Relaxed structures from a DFT study of interstitial H near the interface of amorphous HfO2 on amorphous Al2O3

They can include metastable forms and reference structures, such as a clean host or a free molecule. Learned potentials proposed many of the starting structures, and made any amorphous part.

A periodic cell (Al52HHf40O158, net moment 1 μB), relaxed in r2SCAN:
251
Lattice="11 0 0 0 11 0 0 0 23.3476" pbc="T T T"
Al 7.744 5.703 0.008
Al 3.342 7.27 0.012
O 0.773 4.579 0.089
Hf 0.01 6.667 0.15
Hf 4.762 2.293 0.435
O 9.736 3.015 0.534
O 3.747 5.575 0.559
Hf 1.405 9.816 0.568
O 7.084 7.238 0.651
Hf 8.19 1.81 0.789
Hf 4.689 10.01 0.928
O 1.691 7.742 1.187
O 9.974 8.14 1.222
Hf 8.079 8.915 1.159
O 4.479 7.838 1.356
O 8.541 10.963 1.501
O 1.175 1.987 1.586
O 7.443 4.954 1.611
O 4.23 0.992 1.802
O 5.036 3.729 1.95
Hf 5.379 5.854 1.86
O 10.174 5.607 2.032
O 6.313 9.758 1.986
Hf 0.072 3.811 2.134
O 3.098 9.901 2.123
O 6.944 1.725 2.545
O 0.696 10.026 2.577
Hf 2.268 0.726 2.804
Hf 2.942 7.997 2.985
O 1.647 4.421 3.055
Hf 10.719 8.331 3.16
O 8.492 9.067 3.236
Hf 8.46 5.271 3.318
O 3.95 6.303 3.355
Hf 7.42 10.938 3.435
O 9.567 3.466 3.521
O 6.642 6.491 3.496
Hf 5.343 2.706 3.719
O 1.288 7.183 3.754
O 3.586 1.784 4.106
O 9.444 6.955 4.202
O 7.125 3.982 4.353
O 9.024 0.625 4.483
O 1.263 1.014 4.518
O 4.516 4.271 4.638
Hf 2.573 5.219 4.605
O 3.355 8.959 4.649
Hf 7.491 7.951 4.753
O 6.482 9.823 4.883
O 10.788 9.119 5.034
O 6.522 1.581 5.146
Hf 8.454 2.559 5.104
Hf 10.798 0.085 5.476
O 1.953 3.552 5.592
Hf 5.691 5.611 5.66
O 7.721 6.09 5.808
O 5.728 7.633 5.813
Hf 4.656 9.343 6.027
O 4.218 0.326 6.123
Hf 2.651 1.66 6.112
O 9.996 5.028 6.108
O 1.266 6.035 6.073
Hf 10.491 7.173 6.105
O 10.304 2.111 6.223
O 8.614 8.556 6.275
O 3.766 6.008 6.398
O 1.442 0.01 6.823
O 4.375 2.852 7.022
O 8.062 3.171 6.962
Hf 0.609 4.115 7.002
Hf 5.692 1.279 7.201
O 0.908 8.204 7.33
O 9.911 10.626 7.388
O 7.751 0.821 7.513
O 6.228 5.045 7.537
Hf 8.391 5.107 7.507
Hf 7.914 9.835 7.566
Hf 2.514 6.95 7.7
O 5.875 10.144 7.722
O 1.606 2.422 7.835
O 3.664 8.722 7.792
O 9.618 6.867 7.888
Hf 9.44 1.789 8.107
O 10.058 3.807 8.438
O 1.485 5.306 8.412
Hf 0.647 9.942 8.359
O 3.87 0.816 8.697
Hf 4.891 4.028 8.671
O 6.026 2.353 8.957
O 4.095 5.905 9.283
O 10.983 0.811 9.375
O 8.38 9.237 9.355
Hf 4.27 9.934 9.403
Hf 2.201 1.664 9.626
O 8.344 5.475 9.559
O 3.173 3.518 9.7
O 2.117 10.346 9.743
O 2.209 7.309 9.926
Hf 9.427 7.328 9.87
O 10.981 8.685 9.915
O 8.858 2.171 10.012
O 5.779 8.447 9.992
Hf 2.156 5.221 10.303
O 5.821 10.931 10.449
Hf 9.567 4.048 10.523
O 0.771 3.761 10.552
O 5.588 3.982 10.798
Hf 5.576 1.877 10.894
Hf 4.52 7.137 10.854
O 10.527 6.037 11.001
Hf 7.231 9.595 11.056
O 3.627 8.953 11.221
Hf 10.169 0.844 11.303
O 3.692 1.502 11.269
Hf 1.51 8.893 11.351
O 8.365 7.865 11.492
O 1.26 1.434 11.6
O 8.221 0.264 11.762
O 8.222 4.414 12.042
Al 6.493 4.752 12.049
O 3.203 5.946 12.001
O 6.124 6.494 12.011
O 10.149 2.699 12.135
O 10.956 10.103 12.096
Al 0.857 3.166 12.227
Al 2.715 1.2 12.742
O 6.439 2.056 12.709
Al 10.733 6.268 12.764
O 1.101 7.447 12.82
Al 7.466 7.32 12.965
O 6.81 9.084 12.989
O 0.645 4.777 13.081
O 2.107 10.43 13.201
Al 8.089 1.306 13.33
O 2.232 2.908 13.357
O 9.051 6.318 13.544
Al 2.725 6.599 13.615
O 4.211 0.63 13.677
O 9.796 0.707 13.676
O 6.553 4.581 13.838
Al 0.317 10.646 13.859
Al 8.343 4.516 13.952
O 3.521 8.184 13.988
Al 5.599 1.524 14.209
O 8.597 2.783 14.296
Al 3.544 9.998 14.266
O 6.997 0.451 14.532
O 4.348 5.859 14.48
Al 1.511 4.078 14.663
O 6.728 7.289 14.722
Al 6.81 9.688 14.662
O 0.856 1.18 14.858
Al 10.201 2.095 14.89
Al 4.873 7.521 15.012
Al 5.359 4.597 15.112
O 1.928 5.831 15.057
O 10.805 9.613 15.201
O 10.812 3.788 15.299
O 5.156 9.483 15.301
O 5.197 2.798 15.378
O 8.212 9.153 15.602
O 8.391 5.18 15.764
O 3.014 10.755 15.793
Al 8.184 7.274 15.863
Al 2.169 1.318 16.032
O 2.381 3.176 15.975
O 9.958 7.05 16.168
O 9.651 1.189 16.311
Al 9.318 10.39 16.33
Al 10.213 5.15 16.391
Al 0.031 8.422 16.488
O 4.285 7.354 16.679
Al 2.244 6.242 16.796
O 5.834 4.856 16.861
Al 4.331 10.28 16.997
Al 5.479 2.392 17.148
O 1.604 7.909 17.146
O 5.247 0.726 17.267
Al 7.623 4.593 17.29
O 0.695 5.471 17.302
O 7.23 2.798 17.353
O 7.324 7.162 17.453
Al 8.52 1.629 17.557
O 10.34 9.674 17.624
O 8.013 10.95 17.586
O 2.449 1.543 17.744
Al 2.511 3.386 17.765
Al 5.592 7.62 17.805
O 9.545 4.29 17.865
O 3.177 5.165 17.869
O 5.535 9.339 18.05
O 2.967 10.074 18.241
O 4.384 3.155 18.411
Al 4.89 4.965 18.434
Al 2.091 8.661 18.676
Al 6.927 10.198 18.704
O 1.122 3.54 18.91
Al 0.105 5.052 18.976
O 7.589 5.079 19.019
O 9.164 2.015 19.131
Al 2.67 0.533 19.245
O 5.3 6.569 19.16
O 9.748 6.719 19.241
Al 8.005 6.908 19.196
Al 10.676 10.349 19.241
O 7.738 8.813 19.486
O 0.843 0.611 19.567
Al 8.804 3.811 19.552
O 0.64 8.941 19.669
O 1.133 6.242 19.881
O 3.063 7.96 19.931
O 6.736 0.436 20.042
Al 0.943 2.313 20.156
O 2.709 2.033 20.29
O 5.353 4.428 20.264
Al 10.911 7.456 20.292
Al 3.95 3.243 20.415
O 9.431 10.734 20.399
Al 8.295 1.261 20.532
O 10.232 4.248 20.516
O 3.757 10.711 20.614
Al 2.671 6.372 20.744
O 7.826 3.019 20.83
O 7.292 6.927 20.945
Al 5.715 6.089 20.968
O 2.983 4.619 21.11
Al 4.015 8.892 21.126
Al 5.364 0.31 21.227
Al 7.283 8.659 21.189
O 5.054 2.246 21.432
O 5.704 9.378 21.394
Al 6.389 3.499 21.627
O 4.352 7.016 21.7
O 0.46 2.465 21.876
O 10.595 7.762 21.949
H 2.825 0.232 22.009
Al 9.49 10.532 22.15
O 8.503 0.996 22.304
Al 10.343 3.913 22.35
O 6.355 5.107 22.413
O 1.954 6.515 22.404
O 8.271 9.3 22.495
O 9.38 5.442 22.781
O 3.266 9.048 22.8
O 2.476 0.442 22.912
Al 2.536 4.737 22.893
O 5.428 0.38 23.008
O 10.944 10.662 22.996
Al 1.538 1.927 23.183
O 2.966 3.026 23.205
O 6.676 2.762 23.282

A periodic cell (Al52HHf40O158, charge -1), relaxed in r2SCAN:
251
Lattice="11 0 0 0 11 0 0 0 23.3476" pbc="T T T"
Al 7.799 5.736 0.007
Al 3.396 7.171 0.018
O 0.777 4.534 0.157
Hf 0.07 6.578 0.305
Hf 4.689 2.275 0.444
O 2.442 0.158 0.523
O 9.687 3.077 0.515
O 3.782 5.458 0.541
O 7.136 7.274 0.6
Hf 8.166 1.862 0.83
Hf 4.543 10.004 1
O 1.768 7.756 1.098
Hf 8.085 8.938 1.111
O 10.009 8.161 1.218
O 4.452 7.806 1.388
O 8.573 -0.001 1.485
O 7.472 4.989 1.608
O 1.009 1.937 1.7
O 6.332 9.81 1.833
Hf 5.344 5.814 1.904
O 4.421 1.136 2.009
O 5.047 3.748 1.963
O 10.178 5.589 2.021
Hf 0.078 3.75 2.17
O 7.063 1.787 2.642
O 0.943 9.942 2.62
O 3.503 9.948 2.698
Hf 2.288 0.65 2.775
Hf 2.863 8.041 3.046
O 1.645 4.422 3.054
Hf 10.704 8.473 3.158
O 8.455 9.078 3.203
Hf 8.46 5.278 3.341
O 3.877 6.3 3.347
Hf 7.371 10.904 3.38
O 9.543 3.468 3.545
O 6.599 6.469 3.511
O 1.143 7.195 3.646
Hf 5.258 2.619 3.663
O 3.474 1.798 4.143
O 9.413 6.987 4.182
O 7.09 3.989 4.36
O 8.95 0.568 4.507
O 1.228 0.952 4.492
O 4.501 4.233 4.602
Hf 2.593 5.183 4.605
Hf 7.46 7.944 4.737
O 6.339 9.76 4.737
O 3.175 8.52 4.967
Hf 8.368 2.522 5.06
O 10.741 9.148 5.074
O 6.428 1.568 5.165
Hf 10.752 0.117 5.491
O 1.903 3.536 5.583
Hf 5.711 5.557 5.633
O 7.74 6.067 5.773
O 5.734 7.585 5.855
O 1.306 6.075 6.036
Hf 4.614 9.277 6.008
O 4.148 0.258 6.098
Hf 2.602 1.634 6.085
O 10.034 5.075 6.117
Hf 10.505 7.191 6.074
O 10.27 2.097 6.203
O 8.537 8.605 6.257
O 3.801 5.855 6.476
O 1.402 0.02 6.84
O 8.082 3.181 6.924
O 4.323 2.822 6.993
Hf 0.616 4.133 7.009
Hf 5.627 1.243 7.18
O 0.902 8.208 7.338
O 9.879 10.64 7.427
O 7.703 0.832 7.509
O 6.262 5.017 7.523
Hf 8.408 5.118 7.488
Hf 2.538 6.958 7.649
Hf 7.897 9.845 7.598
O 5.856 10.119 7.693
O 1.581 2.434 7.839
O 3.687 8.694 7.841
O 9.591 6.919 7.864
Hf 9.402 1.804 8.086
O 10.054 3.815 8.428
O 1.482 5.341 8.4
Hf 0.627 9.938 8.361
Hf 4.854 4.04 8.6
O 3.853 0.798 8.676
O 5.98 2.371 8.917
O 4.099 5.907 9.294
O 10.98 0.829 9.379
O 8.381 9.246 9.383
Hf 4.27 9.933 9.411
O 8.356 5.487 9.546
Hf 2.194 1.662 9.609
O 3.168 3.519 9.688
O 2.108 10.342 9.746
O 2.214 7.317 9.94
Hf 9.418 7.335 9.865
O 10.975 8.686 9.928
O 8.834 2.188 10.001
O 5.783 8.455 10.014
Hf 2.167 5.238 10.289
O 5.846 10.952 10.419
Hf 9.566 4.057 10.516
O 0.767 3.795 10.558
O 5.6 3.997 10.786
Hf 5.583 1.907 10.866
Hf 4.521 7.139 10.861
O 10.517 6.052 11.009
Hf 7.231 9.607 11.07
O 3.631 8.962 11.232
Hf 10.178 0.845 11.293
O 3.705 1.503 11.252
Hf 1.513 8.892 11.349
O 8.36 7.868 11.499
O 1.27 1.452 11.592
O 8.235 0.271 11.77
O 8.234 4.439 12.046
Al 6.5 4.756 12.05
O 3.2 5.947 12.01
O 6.123 6.499 12.025
O 10.149 2.7 12.116
O 10.966 10.116 12.103
Al 0.856 3.18 12.225
Al 2.729 1.213 12.729
O 6.454 2.077 12.693
Al 10.735 6.275 12.769
O 1.107 7.449 12.832
Al 7.468 7.327 12.975
O 6.813 9.092 13.002
O 0.623 4.773 13.104
O 2.118 10.452 13.202
Al 8.108 1.331 13.323
O 2.232 2.916 13.357
O 9.059 6.337 13.563
Al 2.732 6.606 13.627
O 4.229 0.647 13.662
O 9.809 0.725 13.686
O 6.569 4.595 13.845
Al 0.328 10.663 13.866
Al 8.358 4.54 13.964
O 3.529 8.194 13.994
Al 5.612 1.549 14.195
O 8.619 2.807 14.292
Al 3.559 10.013 14.259
O 7.01 0.476 14.524
O 4.358 5.871 14.487
Al 1.515 4.077 14.676
O 6.743 7.289 14.738
Al 6.823 9.714 14.667
O 0.864 1.193 14.877
Al 10.213 2.109 14.907
Al 4.888 7.536 15.017
Al 5.379 4.619 15.125
O 1.936 5.826 15.07
O 10.821 9.622 15.204
O 10.827 3.797 15.341
O 5.17 9.494 15.293
O 5.213 2.817 15.377
O 8.224 9.168 15.599
O 8.416 5.193 15.785
O 3.037 10.771 15.78
Al 8.21 7.286 15.871
Al 2.187 1.323 16.044
O 2.391 3.183 15.989
O 9.982 7.066 16.204
O 9.647 1.208 16.317
Al 9.319 10.409 16.337
Al 10.238 5.165 16.432
Al 0.053 8.449 16.508
O 4.323 7.364 16.686
Al 2.252 6.236 16.808
O 5.856 4.89 16.871
Al 4.344 10.281 16.996
Al 5.496 2.393 17.144
O 1.63 7.906 17.133
O 5.276 0.725 17.25
Al 7.639 4.632 17.319
O 7.24 2.83 17.351
O 0.713 5.487 17.358
O 7.378 7.175 17.478
Al 8.515 1.646 17.564
O 10.336 9.703 17.622
O 8.01 10.97 17.586
O 2.506 1.536 17.746
Al 2.538 3.373 17.784
Al 5.634 7.624 17.808
O 9.57 4.339 17.912
O 3.196 5.168 17.881
O 5.563 9.343 18.042
O 2.965 10.049 18.201
O 4.413 3.161 18.406
Al 4.908 4.976 18.448
Al 2.122 8.634 18.681
Al 6.928 10.225 18.716
O 1.167 3.533 18.953
Al 0.157 5.05 19.044
O 9.147 2.044 19.13
O 7.619 5.114 19.054
O 5.336 6.579 19.162
Al 8.052 6.952 19.242
Al 10.704 10.36 19.247
Al 2.712 0.493 19.257
O 0.869 0.625 19.513
O 9.778 6.77 19.457
O 7.778 8.864 19.498
Al 8.827 3.834 19.582
O 0.633 8.911 19.589
O 1.165 6.232 19.97
O 3.081 7.933 19.953
O 6.762 0.445 20.065
Al 1.009 2.284 20.201
O 2.762 1.987 20.29
O 5.365 4.434 20.262
Al 3.989 3.207 20.401
Al 0.014 7.506 20.436
Al 8.302 1.289 20.543
O 10.27 4.229 20.548
O 3.895 10.673 20.47
O 9.509 10.809 20.452
Al 2.736 6.319 20.798
O 7.853 3.046 20.86
Al 5.773 6.088 20.963
O 7.316 6.982 20.959
O 3.001 4.532 21.138
Al 4.052 8.929 21.096
Al 5.36 0.319 21.248
Al 7.336 8.715 21.207
O 5.099 2.241 21.414
O 5.753 9.384 21.456
H 1.621 10.004 21.535
Al 6.405 3.493 21.655
O 4.376 6.943 21.697
O 0.484 2.408 21.913
O 0.022 8.042 22.14
Al 9.547 10.681 22.212
O 8.441 1.034 22.327
Al 10.397 3.892 22.364
O 6.451 5.11 22.385
O 1.989 6.391 22.444
O 8.427 9.322 22.465
O 9.469 5.554 22.744
O 3.363 8.968 22.79
Al 2.527 4.577 22.913
O 5.224 0.386 23.032
O 10.996 0.025 23.106
O 2.831 2.809 23.24
Al 1.328 1.535 23.31
O 6.619 2.752 23.321
Hf 1.324 9.518 23.258

A periodic cell (Al52HHf40O158, charge -1), relaxed in r2SCAN:
251
Lattice="11 0 0 0 11 0 0 0 23.3476" pbc="T T T"
Al 7.768 5.729 -0.001
Al 3.335 7.23 0.03
O 0.743 4.628 0.097
Hf 0.046 6.752 0.101
Hf 4.645 2.232 0.404
O 9.694 3.07 0.522
O 3.729 5.511 0.536
O 7.227 7.309 0.568
Hf 1.393 9.814 0.601
Hf 8.15 1.874 0.812
Hf 4.686 9.971 0.919
Hf 8.143 8.962 1.134
O 1.76 7.655 1.235
O 10.112 8.31 1.159
O 4.516 7.764 1.362
O 8.566 0.027 1.508
O 1.068 2.033 1.637
O 7.402 4.975 1.595
O 4.212 0.948 1.806
Hf 5.317 5.765 1.884
O 6.354 9.762 1.937
O 4.972 3.681 1.953
O 10.153 5.718 2.04
Hf 0.068 3.869 2.102
O 3.124 9.842 2.138
O 6.957 1.743 2.601
Hf 2.176 0.66 2.747
O 0.724 9.969 2.668
Hf 2.947 7.969 2.985
O 1.628 4.45 3.058
Hf 10.726 8.262 3.156
O 8.513 9.055 3.219
Hf 8.44 5.292 3.302
O 3.946 6.265 3.376
Hf 7.423 10.927 3.408
O 9.544 3.501 3.493
O 6.627 6.491 3.493
Hf 5.293 2.671 3.726
O 1.3 7.148 3.8
O 3.565 1.754 4.116
O 9.423 6.952 4.235
O 7.11 4.001 4.356
O 8.998 0.62 4.496
O 1.225 1.007 4.519
O 4.502 4.25 4.647
Hf 2.549 5.222 4.617
Hf 7.477 7.954 4.744
O 3.323 8.915 4.688
O 6.446 9.817 4.832
O 10.779 9.083 5.045
Hf 8.433 2.569 5.082
O 6.493 1.603 5.188
Hf 10.777 0.056 5.454
O 1.93 3.55 5.59
Hf 5.688 5.602 5.645
O 7.708 6.098 5.819
O 5.718 7.628 5.811
Hf 4.643 9.335 6.019
Hf 2.616 1.638 6.06
O 9.993 5.034 6.123
O 1.26 6.028 6.105
Hf 10.491 7.177 6.114
O 4.193 0.316 6.15
O 10.29 2.109 6.217
O 8.579 8.577 6.273
O 3.763 5.992 6.412
O 1.426 10.996 6.816
O 4.356 2.854 7.032
O 8.064 3.175 6.951
Hf 0.602 4.11 7.011
Hf 5.675 1.286 7.196
O 0.908 8.198 7.35
O 9.9 10.627 7.391
O 7.735 0.825 7.538
O 6.221 5.041 7.533
Hf 8.381 5.11 7.502
Hf 7.905 9.84 7.584
Hf 2.516 6.942 7.707
O 5.869 10.14 7.724
O 1.597 2.412 7.835
O 3.665 8.712 7.805
O 9.596 6.886 7.892
Hf 9.433 1.789 8.09
O 10.051 3.806 8.442
O 1.478 5.303 8.431
Hf 0.64 9.944 8.353
O 3.881 0.821 8.729
Hf 4.874 4.03 8.654
O 6.021 2.37 8.954
O 4.083 5.908 9.282
O 10.978 0.808 9.377
O 8.383 9.242 9.371
Hf 4.272 9.934 9.4
Hf 2.197 1.664 9.62
O 8.343 5.475 9.562
O 3.166 3.518 9.712
O 2.113 10.342 9.741
O 2.208 7.307 9.949
Hf 9.425 7.33 9.873
O 10.979 8.683 9.921
O 8.859 2.169 10.012
O 5.78 8.446 10
Hf 2.146 5.218 10.316
Hf 9.561 4.043 10.518
O 5.824 10.934 10.457
O 0.759 3.755 10.555
O 5.577 3.989 10.802
Hf 5.56 1.885 10.883
Hf 4.511 7.138 10.852
O 10.53 6.037 11
Hf 7.229 9.597 11.061
O 3.628 8.958 11.224
Hf 10.166 0.843 11.295
O 3.684 1.503 11.28
Hf 1.509 8.896 11.348
O 8.364 7.864 11.498
O 1.252 1.432 11.602
O 8.223 0.264 11.768
O 8.218 4.415 12.041
Al 6.49 4.757 12.046
O 3.208 5.944 12.011
O 6.12 6.499 12.014
O 10.141 2.694 12.142
O 10.948 10.103 12.101
Al 0.848 3.162 12.228
Al 2.707 1.2 12.745
O 6.433 2.057 12.701
Al 10.735 6.269 12.761
O 1.103 7.449 12.826
Al 7.464 7.321 12.966
O 6.812 9.087 12.995
O 0.645 4.777 13.075
O 2.105 10.428 13.196
Al 8.086 1.312 13.325
O 2.227 2.909 13.354
O 9.054 6.317 13.542
Al 2.728 6.603 13.62
O 4.202 0.638 13.686
O 9.787 0.703 13.689
O 6.554 4.591 13.835
Al 8.343 4.52 13.947
Al 0.312 10.645 13.859
O 3.525 8.188 13.99
Al 5.595 1.532 14.205
O 8.591 2.787 14.297
Al 3.542 9.999 14.261
O 6.994 0.461 14.529
O 4.351 5.87 14.491
Al 1.51 4.074 14.661
O 6.735 7.293 14.726
Al 6.818 9.699 14.664
O 0.858 1.179 14.85
Al 10.198 2.095 14.888
Al 4.88 7.532 15.017
Al 5.366 4.61 15.114
O 1.929 5.825 15.055
O 10.812 9.618 15.212
O 10.808 3.789 15.287
O 5.163 9.488 15.296
O 5.196 2.815 15.366
O 8.22 9.165 15.602
O 8.389 5.188 15.759
O 3.006 10.736 15.789
Al 8.192 7.282 15.863
Al 2.173 1.306 16.026
O 2.375 3.169 15.974
O 9.967 7.052 16.16
O 9.661 1.2 16.32
Al 9.325 10.401 16.338
Al 10.205 5.144 16.387
Al 0.034 8.426 16.5
O 4.306 7.384 16.685
Al 2.224 6.224 16.798
O 5.844 4.87 16.858
Al 4.348 10.267 16.984
Al 5.478 2.393 17.132
O 1.605 7.895 17.149
O 5.236 0.731 17.216
O 7.224 2.798 17.342
Al 7.631 4.588 17.288
O 0.688 5.446 17.295
O 7.343 7.186 17.458
Al 8.527 1.645 17.564
O 10.341 9.681 17.634
O 8.022 10.964 17.59
O 2.46 1.53 17.734
Al 2.518 3.372 17.765
O 9.528 4.269 17.845
Al 5.612 7.632 17.81
O 3.182 5.162 17.858
O 5.575 9.353 18.057
O 2.99 10.056 18.223
O 4.392 3.157 18.395
Al 4.896 4.968 18.432
Al 2.121 8.645 18.676
Al 6.972 10.19 18.727
O 1.125 3.525 18.914
Al 0.109 5.04 18.976
O 7.592 5.091 19.012
O 9.154 2.035 19.14
Al 2.7 0.513 19.234
O 5.316 6.57 19.152
O 9.78 6.706 19.171
Al 8.038 6.92 19.188
Al 10.695 10.349 19.257
O 7.828 8.837 19.501
O 0.877 0.597 19.566
Al 8.794 3.825 19.562
O 0.664 8.936 19.651
O 1.161 6.235 19.854
O 3.089 7.945 19.932
O 6.766 0.436 20.049
Al 0.976 2.298 20.17
Al 10.926 7.443 20.242
O 2.737 2.014 20.263
O 5.343 4.431 20.263
Al 3.955 3.236 20.418
O 9.499 10.8 20.448
O 10.22 4.292 20.504
Al 8.305 1.286 20.553
O 3.803 10.674 20.58
O 7.811 3.04 20.841
Al 2.69 6.355 20.753
O 7.323 6.945 20.919
Al 5.749 6.093 20.956
O 2.966 4.588 21.119
Al 4.061 8.855 21.136
Al 5.385 0.287 21.224
Al 7.374 8.676 21.215
O 5.053 2.233 21.422
O 5.761 9.353 21.385
Al 6.375 3.496 21.66
O 4.368 6.98 21.692
O 0.433 2.482 21.861
O 10.528 7.751 21.865
H 2.849 0.177 21.964
Al 9.58 10.663 22.21
O 8.5 1.059 22.327
Al 10.343 3.951 22.346
O 6.39 5.123 22.396
O 1.951 6.52 22.384
O 8.37 9.393 22.486
O 9.397 5.475 22.775
O 3.317 9.004 22.809
O 2.541 0.385 22.879
Al 2.493 4.656 22.898
O 5.413 0.356 22.999
O 0.043 0.003 23.064
Al 1.326 1.676 23.221
O 2.835 2.93 23.22
O 6.592 2.759 23.314
